Relaxed structures from a DFT study of these cases:
- a 2-atom Ti cluster on bare Si(100), with buckled dimers (p(2×2))
- a single Ti adatom on bare Si(100), with buckled dimers (p(2×2))
- a 3-atom Ti cluster on bare Si(100), with buckled dimers (p(2×2))
- a 4-atom Ti cluster on bare Si(100), with buckled dimers (p(2×2))
- a 5-atom Ti cluster on bare Si(100), with buckled dimers (p(2×2))
- a 6-atom Ti cluster on bare Si(100), with buckled dimers (p(2×2))

They can include metastable forms and reference structures, such as a clean host or a free molecule. Learned potentials proposed many of the starting structures, and made any amorphous part.

A slab (H16Si56Ti6, net moment 3.9 μB), relaxed in rev-vdW-DF2 with the first 32 atoms held:
78
Lattice="10.8715 0 0 0 10.8715 0 0 0 27.7" pbc="T T F"
H 0.814 0.798 2.007
H 6.227 0.815 2
H 1.92 1.904 2.007
H 7.338 1.927 2
H 3.515 3.532 2.007
H 8.969 3.509 2
H 4.622 4.638 2.007
H 10.08 4.621 2
H 6.25 6.233 2.007
H 0.791 6.251 2
H 7.356 7.34 2.007
H 1.903 7.362 2
H 3.533 8.945 2
H 8.951 8.968 2.007
H 4.644 10.056 2
H 10.057 10.074 2.007
Si 0 0 2.928
Si 5.436 0 2.928
Si 2.718 2.718 2.928
Si 8.154 2.718 2.928
Si 0 5.436 2.928
Si 5.436 5.436 2.928
Si 2.718 8.154 2.928
Si 8.154 8.154 2.928
Si 4.077 1.359 4.287
Si 9.513 1.359 4.287
Si 1.359 4.077 4.287
Si 6.795 4.077 4.287
Si 4.077 6.795 4.287
Si 9.513 6.795 4.287
Si 1.359 9.513 4.287
Si 6.795 9.513 4.287
Si 0.009 2.699 5.632
Si 8.13 5.45 5.632
Si 8.128 0.022 5.655
Si 5.463 2.687 5.654
Si 2.721 5.446 5.66
Si 0.015 8.152 5.66
Si 5.41 8.184 5.669
Si 2.744 10.85 5.67
Si 1.386 1.367 6.979
Si 9.442 4.011 6.959
Si 4.098 4.066 6.955
Si 6.798 6.827 6.978
Si 9.506 9.529 6.956
Si 6.742 1.302 7.111
Si 1.414 6.846 7.077
Si 4.107 9.547 7.141
Si 10.816 5.379 8.209
Si 2.795 2.688 8.31
Si 5.411 5.471 8.273
Si 8.124 8.23 8.31
Si 0.035 10.847 8.273
Si 8.131 2.696 8.439
Si 2.759 8.195 8.579
Si 5.434 10.87 8.654
Si 9.716 1.378 9.729
Si 1.493 4.01 9.717
Si 6.813 4.28 9.728
Si 9.444 6.927 9.717
Si 4.002 1.471 9.908
Si 4.255 6.767 9.872
Si 6.907 9.438 9.908
Si 1.33 9.69 9.873
Ti 1.113 6.549 10.151
Ti 9.832 4.393 10.445
Ti 7.691 2.255 11.14
Si 0.559 2.25 11.178
Si 5.203 3.139 11.203
Si 7.686 5.993 11.177
Si 8.575 10.638 11.202
Si 3.35 5.033 11.274
Si 10.467 8.786 11.275
Si 2.318 0.448 11.392
Si 5.885 7.754 11.393
Ti 1.097 4.575 12.181
Ti 10.01 6.531 12.18
Ti 1.701 7.143 12.466
